Relaxed point defects in GaTi3O12Tl9 (P21)

Each is one defect in a periodic cell, named by the atoms that it adds and removes. Nearby atoms may have rearranged, and its site needn't be the most stable one. Unless it was free, the lattice is the bulk crystal's, which may come from another functional.

One interstitial Ga atom (Ga5O48Ti12Tl36, charge +1), loosely relaxed in r2SCAN:
101
Lattice="7.6966 -10.1423 -0.0284 7.6966 10.1423 -0.0284 -0.092 0 12.8055" pbc="T T T"
Tl 8.613 0.042 0.316
Tl 0.636 0.271 0.569
Tl 12.752 0.333 0.55
O 5.089 -6.501 0.916
O 4.917 3.807 0.871
O 8.406 -6.508 0.979
O 12.464 -3.418 1.036
O 8.439 3.635 0.99
O 8.687 6.702 1.038
O 4.928 -3.566 1.082
O 8.472 -3.477 1.106
Tl 6.58 2.091 1.518
Tl 2.947 2.307 1.487
Tl 10.439 2.414 1.625
Ga 6.791 -7.378 1.69
Tl 2.918 -2.028 1.668
Tl 10.48 -2.176 1.82
Tl 6.667 -1.985 1.811
Ti 4.772 5.186 2.031
Tl 6.815 7.926 1.982
Ti 4.818 -5.069 2.061
Ga 8.662 -5.016 2.133
Ga 8.695 5.143 2.061
O 10.633 4.946 2.439
O 10.575 -5.051 2.469
O 6.681 5.345 2.505
O 6.699 -5.251 2.59
O 4.795 4.949 4.037
O 8.665 5.006 3.98
O 4.799 -5.069 4.078
O 8.649 -5.064 4.071
Ti 10.582 -5.193 4.516
Ti 10.58 4.925 4.505
Ti 6.729 4.976 4.49
Ti 6.722 -5.201 4.585
Tl 12.548 1.74 4.642
Tl 8.634 -8.369 4.689
Tl 8.611 1.783 4.692
Tl 4.782 1.794 4.756
Tl 12.493 -2.162 4.949
Tl 4.777 -2.191 5.028
Tl 8.627 -2.19 5.016
Tl 8.702 7.959 5.008
O 10.585 3.321 5.312
O 6.752 3.366 5.335
O 6.723 -6.784 5.429
O 2.855 3.368 5.406
O 10.62 -3.753 5.603
O 6.732 6.393 5.595
O 2.853 -3.808 5.665
O 6.717 -3.75 5.672
O 8.605 1.31 7.114
O 12.533 1.283 7.099
O 0.974 1.28 7.178
O 4.761 1.318 7.197
O 12.493 -1.736 7.334
O 8.606 -1.72 7.449
O 8.673 8.402 7.41
O 4.804 -1.713 7.451
Tl 10.608 2.862 7.723
Tl 6.723 -7.303 7.809
Tl 2.847 2.905 7.801
Tl 6.717 2.911 7.755
Tl 10.604 -3.304 8.011
Tl 2.876 -3.308 8.103
Tl 6.696 -3.286 8.085
Tl 6.738 6.87 8.053
Ti 12.498 -0.15 8.193
Ti 8.623 -0.095 8.247
Ti 0.974 -0.134 8.29
Ti 4.782 -0.112 8.299
O 10.57 -0.067 8.651
O 14.431 -0.136 8.689
O 2.876 -0.135 8.801
O 6.706 -0.051 8.791
O 12.474 -0.008 10.204
O 8.702 0.193 10.244
O 4.755 0.148 10.325
O 0.97 0.207 10.293
Ga 14.402 0.069 10.608
Ga 6.677 0.138 10.716
Ti 10.612 0.119 10.655
Ti 2.866 0.124 10.815
Tl 8.588 -7.178 10.918
Tl 8.715 2.97 10.857
Tl 8.734 -2.751 11.002
Tl 4.762 2.977 10.972
Tl 12.513 3.159 11.04
Tl 4.794 -2.678 11.248
Tl 12.5 -2.805 11.303
Tl 8.657 7.337 11.278
O 6.645 -8.534 11.713
O 10.657 1.615 11.693
O 6.811 1.698 11.736
O 6.872 -1.359 11.826
O 10.517 -1.26 11.846
O 2.824 1.653 11.812
O 2.817 -1.273 11.95
O 6.762 8.833 11.91
Tl 6.927 -4.837 12.369
Tl 6.839 5.008 12.39

One interstitial Ga atom (Ga5O48Ti12Tl36, charge +2, atomic moments summing to 0.6 μB), loosely relaxed in r2SCAN:
101
Lattice="7.6966 -10.1423 -0.0284 7.6966 10.1423 -0.0284 -0.092 0 12.8055" pbc="T T T"
Tl 0.744 0.257 0.365
Tl 8.481 0.299 0.362
O 4.796 4.213 0.848
O 4.904 -6.199 0.865
O 8.358 3.916 0.884
O 8.575 -6.212 0.961
O 12.524 -3.012 0.975
O 4.784 -3.286 1.091
O 8.539 -3.143 1.113
O 8.617 6.963 1.07
Tl 2.872 2.554 1.339
Tl 10.522 2.579 1.398
Tl 6.523 2.468 1.559
Tl 6.674 -7.705 1.684
Tl 6.609 -1.852 1.9
Tl 2.911 -1.831 1.869
Tl 10.407 -1.824 2.044
Ga 8.645 5.364 2.034
Ti 4.764 -4.836 2.055
Ga 8.662 -4.727 2.102
Ti 4.75 5.516 2.069
Tl 6.873 8.245 2.192
O 6.661 -4.737 2.549
O 10.569 5.257 2.457
O 10.596 -4.479 2.551
O 6.613 5.666 2.568
O 4.763 4.78 3.926
O 8.587 4.939 3.924
O 4.761 -5.295 4.033
O 8.659 -5.182 3.98
Ti 6.704 -5.265 4.488
Ti 10.563 -5.233 4.492
Ti 6.686 4.903 4.476
Ti 10.523 4.852 4.455
Tl 8.595 1.63 4.638
Tl 4.743 1.681 4.649
Tl 12.446 1.699 4.575
Tl 8.669 -8.518 4.665
Tl 12.487 -2.272 5.037
Tl 4.769 -2.314 5.107
Tl 8.585 -2.339 5.073
Tl 8.639 7.812 5.129
O 6.763 -6.937 5.212
O 6.728 3.229 5.225
O 10.468 3.214 5.236
O 2.821 3.263 5.298
O 10.532 6.201 5.644
O 6.697 -3.945 5.71
O 10.621 -3.904 5.696
O 6.647 6.2 5.7
O 12.497 1.227 7.015
O 4.765 1.134 7.143
O 8.59 1.136 7.131
O 0.961 1.12 7.181
O 12.468 -1.778 7.38
O 4.781 -1.864 7.511
O 8.667 -1.877 7.476
O 8.626 8.249 7.52
Tl 6.739 -7.335 7.623
Tl 6.715 2.79 7.624
Tl 10.522 2.795 7.644
Tl 2.854 2.779 7.684
Tl 2.875 -3.466 8.144
Tl 10.619 -3.335 8.108
Tl 6.704 -3.406 8.17
Ti 12.486 -0.133 8.173
Tl 6.649 6.797 8.195
Ti 0.94 -0.265 8.342
Ti 8.638 -0.255 8.285
Ti 4.772 -0.232 8.303
O 10.579 -0.165 8.694
O 14.39 -0.21 8.734
O 2.86 -0.241 8.838
O 6.713 -0.233 8.813
O 12.451 0.49 10.112
O 8.731 -0.074 10.32
O 4.765 0.238 10.306
O 0.931 -0.01 10.376
Ga 14.309 0.152 10.624
Tl 8.604 -7.103 10.686
Ga 6.689 0.043 10.705
Ti 10.637 0.165 10.677
Tl 4.93 2.763 10.74
Ti 2.866 0.132 10.802
Tl 8.65 3.143 10.822
Tl 12.478 3.033 10.888
Tl 11.08 -4.608 11.255
Tl 4.73 -2.755 11.426
Tl 8.606 -2.666 11.385
Tl 8.805 7.378 11.358
O 10.439 1.705 11.625
O 6.84 -8.447 11.702
O 6.89 1.648 11.676
O 2.77 1.747 11.651
O 14.127 -1.319 11.807
O 6.746 -1.362 11.924
O 10.962 -1.206 11.881
Ga 12.537 -2.177 12.089
O 2.876 -1.154 12.069
Tl 6.743 5.278 12.282
Tl 6.841 -5.03 12.389

One interstitial Ti atom (Ga4O48Ti13Tl36, charge +4), loosely relaxed in r2SCAN:
101
Lattice="7.6966 -10.1423 -0.0284 7.6966 10.1423 -0.0284 -0.092 0 12.8055" pbc="T T T"
O 9.292 -5.246 0.27
Tl 8.403 0.21 0.339
Ti 2.659 3.415 0.447
Tl 4.885 0.298 0.516
O 4.848 -6.161 0.698
Tl 1.109 0.366 0.663
O 8.569 3.886 0.832
O 4.374 3.894 0.989
Tl 13.763 1.875 1.063
O 8.436 6.915 1.139
O 4.973 -3.248 1.156
O 12.43 -3.276 1.302
Tl 10.491 2.487 1.333
Tl 10.187 -2.487 1.382
O 9.366 -7.336 1.809
Tl 6.793 2.573 1.783
Tl 6.612 8.412 1.88
Ti 4.8 -4.873 1.955
Ga 8.686 5.302 2.031
Tl 2.768 -2.125 2.084
Ti 4.665 5.297 2.224
Ga 8.767 -5.542 2.267
O 6.957 -4.977 2.338
Tl 6.775 -2.16 2.295
O 10.631 5.387 2.379
O 6.565 5.043 2.451
O 10.449 -4.723 2.72
O 4.866 -5.189 3.867
O 8.656 5.031 3.91
O 8.634 -5.628 4.19
O 4.757 5.066 4.155
Ti 10.604 4.948 4.408
Ti 6.719 -5.356 4.509
Ti 6.742 4.918 4.505
Tl 8.631 -8.413 4.565
Tl 4.72 1.63 4.603
Tl 12.387 1.589 4.605
Tl 8.66 1.671 4.631
Ti 10.549 -5.289 4.679
Tl 4.833 -2.23 5.138
Tl 8.584 7.947 5.122
Tl 8.68 -2.268 5.241
Tl 12.436 -2.281 5.156
O 6.75 3.28 5.238
O 10.567 3.333 5.204
O 6.487 -6.953 5.301
O 3.033 3.205 5.431
O 6.747 -3.96 5.64
O 2.955 -3.825 5.583
O 6.777 6.275 5.685
O 10.442 -3.963 5.865
O 4.652 1.108 7.029
O 8.531 1.139 7.05
O 12.413 1.112 7.08
O 0.904 1.158 7.131
O 4.734 -1.832 7.493
O 8.513 8.333 7.517
Tl 6.57 -7.427 7.627
O 8.518 -1.866 7.627
O 12.45 -1.865 7.58
Tl 6.644 2.768 7.61
Tl 10.497 2.794 7.607
Tl 2.836 2.756 7.726
Tl 6.576 -3.498 8.079
Tl 2.778 -3.378 8.11
Tl 6.713 6.728 8.162
Tl 10.562 -3.427 8.259
Ti 0.846 -0.154 8.326
Ti 4.687 -0.17 8.254
Ti 8.545 -0.173 8.283
Ti 12.416 -0.204 8.303
O 10.473 -0.156 8.756
O 6.573 -0.133 8.788
O 14.355 -0.125 8.845
O 2.787 -0.306 8.879
O 4.62 0.786 10.147
O 8.547 0.299 10.249
O 0.942 0.701 10.223
Tl 8.346 -6.868 10.33
O 12.371 0.264 10.29
Ga 6.562 0.417 10.612
Ti 2.787 0.513 10.65
Tl 4.924 3.323 10.648
Ti 10.488 0.273 10.714
Ga 14.314 0.401 10.712
Tl 8.42 -2.433 10.843
Tl 12.235 3.319 10.766
Tl 8.605 3.279 10.88
Tl 4.615 -2.625 11.344
Tl 12.525 -2.367 11.293
Tl 8.651 7.646 11.321
O 6.566 -8.055 11.563
O 10.418 1.832 11.678
O 6.674 1.934 11.696
O 6.445 -1.004 11.848
O 10.362 -1.125 11.856
O 2.869 -0.799 11.859
O 2.685 2.133 11.888
O 6.865 9.161 11.962
Tl 6.789 -4.873 12.354
Tl 6.742 5.394 12.488

One interstitial Ti atom (Ga4O48Ti13Tl36, charge +3, atomic moments summing to 0.4 μB), loosely relaxed in r2SCAN:
101
Lattice="7.6966 -10.1423 -0.0284 7.6966 10.1423 -0.0284 -0.092 0 12.8055" pbc="T T T"
O 9.221 -5.38 0.238
Tl 8.382 0.25 0.324
Ti 2.661 3.355 0.486
Tl 4.858 0.211 0.623
Tl 1.058 0.324 0.606
O 4.748 -6.171 0.69
O 8.564 3.892 0.83
O 4.377 3.96 0.927
O 4.941 -3.268 1.125
O 8.447 6.922 1.136
O 12.477 -3.224 1.249
Tl 13.84 2.013 1.167
Tl 10.485 2.478 1.319
Tl 6.738 2.604 1.729
O 9.462 -7.318 1.933
Ti 4.788 -4.882 1.947
Tl 6.973 -2.189 1.925
Tl 10.492 -1.947 1.857
Tl 6.665 8.387 1.938
Ga 8.673 5.306 2.038
Tl 2.809 -2.131 2.105
Ga 8.773 -5.473 2.218
Ti 4.633 5.353 2.16
O 6.894 -5.108 2.309
O 6.553 5.104 2.436
O 10.612 5.402 2.405
O 10.432 -4.583 2.664
O 4.838 -5.223 3.872
O 8.631 4.991 3.914
O 8.629 -5.529 4.139
O 4.725 5.049 4.097
Ti 10.583 4.915 4.414
Tl 8.647 -8.429 4.524
Ti 6.701 -5.384 4.473
Ti 6.706 4.902 4.474
Ti 10.531 -5.247 4.639
Tl 4.684 1.641 4.558
Tl 12.379 1.558 4.601
Tl 8.634 1.652 4.635
Tl 4.845 -2.26 5.108
Tl 8.587 7.898 5.138
O 6.53 -7.002 5.249
Tl 8.579 -2.312 5.179
Tl 12.427 -2.291 5.176
O 6.703 3.255 5.202
O 10.559 3.285 5.195
O 2.975 3.238 5.392
O 6.707 -4.021 5.647
O 2.921 -3.882 5.611
O 6.737 6.24 5.677
O 10.453 -3.936 5.843
O 4.632 1.098 6.998
O 0.909 1.145 7.131
O 12.406 1.091 7.085
O 8.558 1.15 7.086
O 4.752 -1.834 7.51
O 8.509 8.311 7.522
Tl 6.589 -7.427 7.605
O 12.457 -1.879 7.584
O 8.494 -1.841 7.562
Tl 6.624 2.76 7.588
Tl 10.514 2.797 7.606
Tl 2.827 2.774 7.692
Tl 6.602 -3.468 8.107
Tl 2.807 -3.382 8.113
Ti 4.684 -0.168 8.243
Tl 6.695 6.714 8.177
Tl 10.5 -3.386 8.261
Ti 0.848 -0.166 8.322
Ti 8.548 -0.184 8.299
Ti 12.416 -0.216 8.316
O 10.475 -0.202 8.785
O 6.577 -0.101 8.784
O 14.357 -0.14 8.849
O 2.786 -0.331 8.873
O 4.61 0.806 10.127
O 0.949 0.689 10.212
O 8.553 0.269 10.279
O 12.379 0.289 10.29
Tl 8.343 -6.872 10.388
Ga 6.55 0.422 10.615
Ti 2.791 0.491 10.647
Ti 10.499 0.28 10.734
Ga 14.312 0.365 10.722
Tl 4.898 3.324 10.652
Tl 8.609 3.281 10.82
Tl 12.293 3.309 10.795
Tl 8.525 -2.464 11.097
Tl 4.612 -2.638 11.306
Tl 8.667 7.6 11.33
Tl 12.479 -2.422 11.396
O 6.612 -8.116 11.624
O 10.415 1.863 11.655
O 6.692 1.97 11.653
O 10.417 -1.064 11.94
O 6.363 -0.974 11.863
O 2.864 -0.83 11.851
O 2.678 2.089 11.904
O 6.882 9.11 11.945
Tl 6.812 -4.79 12.361
Tl 6.771 5.362 12.463

One interstitial Tl atom (Ga4O48Ti12Tl37, charge +1), loosely relaxed in r2SCAN:
101
Lattice="7.6966 -10.1423 -0.0284 7.6966 10.1423 -0.0284 -0.092 0 12.8055" pbc="T T T"
Tl 0.734 0.086 0.396
Tl 8.543 0.053 0.352
Tl 12.614 0.06 0.396
O 4.883 3.987 0.849
O 8.532 -6.295 0.903
O 4.881 -6.244 0.864
O 8.382 3.767 1.001
O 4.796 -3.322 1.099
O 8.535 -3.273 1.081
O 12.459 -3.239 1.052
O 8.61 6.826 1.058
Tl 2.865 2.446 1.339
Tl 6.501 2.179 1.43
Tl 10.452 2.519 1.404
Tl 6.764 -7.675 1.721
Tl 2.867 -1.974 1.862
Ti 4.753 -4.89 2.049
Tl 10.459 -2.08 2.028
Tl 6.655 -1.983 1.985
Ti 4.751 5.331 2.035
Ga 8.656 -4.853 2.085
Ga 8.64 5.258 2.093
Tl 6.788 8.017 2.13
O 6.656 -4.798 2.545
O 10.573 -4.755 2.509
O 10.564 5.248 2.486
O 6.642 5.526 2.582
O 4.761 -5.338 4.026
O 8.632 -5.262 3.982
O 4.765 4.789 3.991
O 8.605 4.871 3.987
Ti 6.695 -5.316 4.491
Ti 10.555 -5.297 4.484
Ti 10.54 4.816 4.477
Ti 6.681 4.862 4.501
Tl 8.671 -8.526 4.605
Tl 12.429 1.619 4.559
Tl 4.748 1.654 4.635
Tl 8.569 1.656 4.567
Tl 8.576 -2.354 5.109
Tl 4.771 -2.348 5.121
Tl 12.469 -2.313 5.074
Tl 8.652 7.796 5.126
O 6.725 -6.993 5.214
O 10.507 3.168 5.243
O 2.824 3.21 5.311
O 6.705 3.199 5.263
O 10.571 -3.931 5.648
O 6.679 -3.984 5.701
O 6.673 6.193 5.7
O 10.558 6.17 5.663
O 8.587 1.107 7.026
O 12.432 1.115 7.006
O 0.97 1.102 7.077
O 4.73 1.12 7.114
O 12.491 -1.896 7.441
O 4.788 -1.887 7.506
O 8.543 -1.898 7.49
O 8.614 8.238 7.505
Tl 6.692 -7.425 7.616
Tl 6.676 2.73 7.646
Tl 10.526 2.727 7.617
Tl 2.84 2.753 7.687
Tl 10.535 -3.418 8.106
Tl 6.696 6.719 8.15
Tl 2.871 -3.451 8.168
Tl 6.68 -3.443 8.172
Ti 8.584 -0.227 8.225
Ti 12.45 -0.237 8.186
Ti 0.939 -0.235 8.275
Ti 4.752 -0.242 8.287
O 10.526 -0.284 8.654
O 14.388 -0.193 8.672
O 2.844 -0.283 8.789
O 6.675 -0.193 8.78
O 12.425 0.278 10.134
O 0.94 0.344 10.218
O 8.665 0.371 10.157
O 4.729 0.231 10.28
Ti 10.543 0.211 10.606
Ga 14.362 0.185 10.558
Ga 6.66 0.189 10.678
Tl 8.635 3.018 10.713
Tl 8.568 -7.117 10.768
Ti 2.845 0.208 10.75
Tl 4.757 3.061 10.848
Tl 12.467 3.12 10.869
Tl 12.425 -2.857 11.324
Tl 8.75 -2.82 11.296
Tl 8.694 7.34 11.305
Tl 4.787 -2.61 11.407
O 10.568 1.738 11.637
O 6.666 -8.448 11.719
O 2.805 1.787 11.688
O 6.751 1.772 11.682
O 6.889 -1.28 11.807
O 10.526 -1.12 11.834
O 6.691 8.885 11.793
O 2.722 -1.117 11.958
Tl 6.811 -4.973 12.379
Tl 6.842 5.069 12.391

O in place of one Ga atom (Ga3O49Ti12Tl36, charge -1), loosely relaxed in r2SCAN:
100
Lattice="7.6966 -10.1423 -0.0284 7.6966 10.1423 -0.0284 -0.092 0 12.8055" pbc="T T T"
Tl 0.67 0.101 0.364
O 4.907 -5.899 0.702
Tl 9.116 0.249 0.651
O 8.456 -6.263 0.881
O 4.976 3.836 0.934
O 12.514 -3.398 0.983
O 8.429 3.851 0.998
O 8.605 -3.232 1.115
O 8.554 6.958 1.11
O 4.804 -3.033 1.176
Tl 2.798 2.434 1.235
Tl 6.549 -7.707 1.378
Tl 10.636 2.818 1.36
Tl 6.705 2.238 1.84
Ti 4.787 -4.659 2.006
Tl 10.621 -2.163 1.966
Tl 2.784 -1.856 1.984
Tl 6.615 8.129 2.016
Ga 8.654 -4.841 2.073
Ti 4.797 5.215 2.056
Ga 8.62 5.358 2.082
Tl 6.808 -1.848 2.165
O 10.604 -4.818 2.498
O 6.663 -4.642 2.544
O 10.576 5.431 2.465
O 6.639 5.515 2.63
O 8.623 -5.301 3.946
O 4.77 -5.257 3.958
O 4.775 4.617 4.001
O 8.64 4.846 3.957
Ti 6.684 -5.276 4.446
Ti 10.568 4.866 4.448
Tl 8.549 -8.51 4.477
Ti 10.55 -5.381 4.456
Tl 12.45 1.614 4.52
Ti 6.708 4.735 4.496
Tl 4.672 1.574 4.609
Tl 8.746 1.571 4.619
Tl 12.505 -2.452 5.044
Tl 8.549 7.708 5.043
O 6.671 -6.953 5.187
Tl 8.677 -2.364 5.169
Tl 4.749 -2.304 5.178
O 6.793 3.045 5.204
O 10.596 3.218 5.231
O 2.743 3.114 5.259
O 10.603 -4.049 5.647
O 10.546 6.203 5.641
O 6.705 -3.953 5.662
O 6.656 6.022 5.731
O 0.854 1.028 6.943
O 4.511 1.111 7.042
O 8.838 1.12 7.05
O 12.437 1.07 6.98
O 12.514 -1.961 7.344
O 8.469 8.155 7.363
Tl 6.673 -7.46 7.579
O 8.568 -1.962 7.554
O 4.784 -1.95 7.565
Tl 6.651 2.618 7.609
Tl 2.722 2.686 7.636
Tl 10.603 2.75 7.618
Tl 6.663 -3.501 8.147
Ti 12.453 -0.303 8.147
Tl 10.575 -3.387 8.161
Tl 2.803 -3.336 8.196
Ti 0.855 -0.305 8.156
Ti 4.802 -0.214 8.245
Ti 8.542 -0.231 8.228
Tl 6.666 6.678 8.183
O 6.672 -0.065 8.344
O 2.687 -0.507 8.692
O 10.627 -0.486 8.7
O 14.352 -0.382 8.69
O 4.532 0.418 10.042
O 0.866 0.563 10.008
O 8.755 0.31 10.075
O 12.469 0.463 10.066
Ga 14.353 0.248 10.542
Ti 10.627 0.236 10.591
Ti 2.705 0.253 10.566
Tl 8.547 -6.997 10.711
Tl 8.385 2.628 10.663
Tl 4.862 2.694 10.823
Tl 12.478 3.155 10.849
Tl 8.575 -2.325 11.049
Tl 12.516 -2.66 11.373
Tl 8.669 7.265 11.377
Tl 4.773 -2.281 11.488
O 2.717 1.838 11.575
O 10.488 1.81 11.575
O 6.741 -8.347 11.671
O 6.855 8.916 11.712
O 2.613 -1.065 11.805
O 10.559 -1.082 11.831
O 6.209 0.075 12.118
Tl 6.953 -4.708 12.334
O 6.85 1.36 12.321
Tl 6.766 4.929 12.294
O 7.062 -1.013 12.577

O in place of one Ga atom (Ga3O49Ti12Tl36, charge -3), relaxed in r2SCAN:
100
Lattice="7.6966 -10.1423 -0.0284 7.6966 10.1423 -0.0284 -0.092 0 12.8055" pbc="T T T"
Tl 0.877 0.001 0.496
O 12.324 3.655 0.843
O 4.94 3.929 0.848
O 8.571 3.984 0.786
O 8.7 -6.738 1.002
O 4.92 -3.566 1.114
O 8.561 -3.615 1.133
O 12.297 -3.293 1.161
Tl 10.344 2.201 1.212
O 8.724 7.037 1.208
Tl 3.103 2.238 1.428
Tl 6.844 2.309 1.389
Tl 6.611 -7.947 1.552
Tl 6.811 -1.902 1.579
Tl 10.319 -1.884 1.645
Tl 3.123 -1.993 1.837
Ti 4.761 -5.109 2.039
Ga 8.709 5.363 2.026
Tl 6.63 8.108 1.986
Ga 8.69 -5.207 2.078
Ti 4.746 5.268 2.063
O 6.674 -5.297 2.5
O 10.603 -5.188 2.517
O 10.609 5.246 2.516
O 6.667 5.468 2.507
O 8.636 4.995 3.941
O 8.649 -5.346 4.04
O 4.766 -5.388 4.073
O 4.806 4.986 4.067
Ti 6.706 -5.405 4.495
Ti 10.59 -5.358 4.503
Ti 10.538 4.842 4.474
Ti 6.736 4.938 4.466
Tl 8.679 -8.488 4.676
Tl 8.57 1.61 4.745
Tl 12.389 1.663 4.665
Tl 4.899 1.613 4.831
Tl 4.818 -2.365 5.062
Tl 8.633 -2.401 5.06
Tl 12.45 -2.322 5.098
Tl 8.651 7.859 5.095
O 6.747 3.275 5.155
O 6.715 -7.037 5.298
O 10.438 3.215 5.287
O 2.953 3.169 5.351
O 6.704 -3.999 5.644
O 10.555 -3.942 5.634
O 10.564 6.241 5.614
O 6.759 6.28 5.699
O 8.549 -8.929 7.105
O 12.49 1.178 7.106
O 8.619 1.153 7.207
O 4.877 1.263 7.302
O 4.517 -1.883 7.441
O 8.86 -1.972 7.494
O 12.517 -1.823 7.513
O 8.603 8.351 7.536
Tl 6.691 -7.373 7.742
Tl 10.521 2.681 7.736
Tl 2.891 2.681 7.813
Tl 6.779 2.838 7.902
Tl 2.769 -3.47 8.1
Tl 10.665 -3.511 8.095
Tl 6.694 -3.25 8.149
Tl 6.726 6.783 8.171
Ti 4.848 -0.3 8.312
Ti 8.586 -0.327 8.296
Ti 12.459 -0.185 8.312
Ti 0.933 -0.143 8.349
O 6.709 -0.552 8.407
O 10.588 -0.096 8.749
O 2.82 0.041 8.715
O 14.388 -0.079 8.816
O 4.706 -0.37 10.236
O 8.646 -0.144 10.23
O 0.979 0.147 10.344
O 12.428 0.104 10.328
O 6.139 2.422 10.451
Ti 2.907 0.134 10.747
Ga 14.363 0.131 10.739
Ti 10.492 0.176 10.768
Tl 4.189 3.733 10.898
Tl 9.205 3.791 10.867
Tl 8.822 -2.682 11
Tl 12.587 3.115 11.049
Tl 4.55 -2.801 11.147
Tl 8.565 -7.013 11.162
Tl 12.436 -2.567 11.377
Tl 8.708 7.332 11.401
O 7.027 2.957 11.503
O 3.017 1.714 11.608
O 10.414 1.8 11.564
Tl 6.649 0.261 11.668
O 6.744 -8.444 11.781
O 6.7 -2.261 11.998
O 6.83 8.833 11.95
O 2.762 -1.141 12.072
O 10.493 -1.101 12.062
Tl 6.663 5.182 12.336
Tl 6.815 -4.639 12.429

O in place of one Ga atom (Ga3O49Ti12Tl36, charge -2, atomic moments summing to 0.8 μB), loosely relaxed in r2SCAN:
100
Lattice="7.6966 -10.1423 -0.0284 7.6966 10.1423 -0.0284 -0.092 0 12.8055" pbc="T T T"
Tl 0.824 -0.002 0.498
O 12.364 3.72 0.831
O 8.578 3.948 0.818
O 8.639 -6.652 0.945
O 4.973 3.888 0.857
O 4.919 -3.514 1.132
Tl 6.883 2.219 1.121
O 8.573 -3.573 1.151
O 12.317 -3.335 1.165
O 8.693 6.995 1.199
Tl 10.412 2.215 1.259
Tl 3.038 2.266 1.423
Tl 6.606 -7.903 1.554
Tl 6.814 -1.887 1.657
Tl 10.367 -1.871 1.664
Tl 3.055 -1.989 1.85
Tl 6.636 8.086 2.023
Ga 8.698 -5.172 2.093
Ti 4.759 -5.067 2.055
Ti 4.761 5.228 2.074
Ga 8.707 5.335 2.056
O 6.675 -5.232 2.51
O 10.61 -5.215 2.517
O 10.608 5.266 2.54
O 6.674 5.455 2.537
O 8.653 -5.332 4.044
O 8.638 4.961 3.968
O 4.771 -5.375 4.082
O 4.81 4.943 4.075
Ti 6.708 -5.391 4.502
Ti 10.591 -5.365 4.513
Ti 10.544 4.842 4.499
Ti 6.737 4.923 4.499
Tl 8.665 -8.499 4.668
Tl 8.58 1.646 4.706
Tl 12.391 1.658 4.673
Tl 4.887 1.626 4.798
Tl 4.818 -2.375 5.024
Tl 8.643 -2.401 5.058
Tl 12.442 -2.314 5.086
Tl 8.652 7.859 5.089
O 6.748 3.271 5.234
O 6.72 -7.023 5.303
O 10.458 3.216 5.315
O 2.934 3.162 5.355
O 10.566 -3.95 5.645
O 10.56 6.242 5.634
O 6.71 -3.994 5.661
O 6.747 6.284 5.702
O 8.54 -8.937 7.093
O 12.47 1.195 7.115
O 8.608 1.141 7.163
O 4.851 1.246 7.255
O 4.562 -1.873 7.395
O 8.813 -1.955 7.498
O 12.478 -1.816 7.501
O 8.603 8.34 7.52
Tl 6.69 -7.366 7.737
Tl 10.5 2.689 7.746
Tl 2.879 2.681 7.792
Tl 6.768 2.778 7.853
Tl 10.643 -3.506 8.096
Tl 2.797 -3.449 8.093
Tl 6.686 -3.264 8.153
Tl 6.706 6.798 8.166
Ti 4.83 -0.298 8.277
Ti 8.576 -0.31 8.291
Ti 0.92 -0.153 8.326
Ti 12.441 -0.179 8.301
O 6.696 -0.473 8.471
O 2.817 0.019 8.698
O 10.564 -0.087 8.755
O 14.376 -0.093 8.794
O 4.682 -0.4 10.219
O 8.643 -0.15 10.247
O 0.97 0.15 10.32
O 12.42 0.123 10.314
O 6.239 2.224 10.603
Ti 2.887 0.125 10.727
Ga 14.355 0.138 10.71
Ti 10.496 0.186 10.772
Tl 4.252 3.677 10.887
Tl 12.601 3.1 11.016
Tl 9.287 3.869 10.967
Tl 8.58 -7.027 11.107
Tl 8.868 -2.722 11.097
Tl 4.498 -2.866 11.277
Tl 8.676 7.374 11.337
Tl 12.441 -2.558 11.37
Tl 6.624 0.089 11.47
O 7.068 2.985 11.495
O 3.016 1.715 11.572
O 10.427 1.804 11.584
O 6.762 -8.437 11.752
O 6.812 8.844 11.925
O 6.706 -2.102 12.022
O 2.741 -1.14 12.06
O 10.507 -1.097 12.064
Tl 6.677 5.254 12.398
Tl 6.842 -4.66 12.459
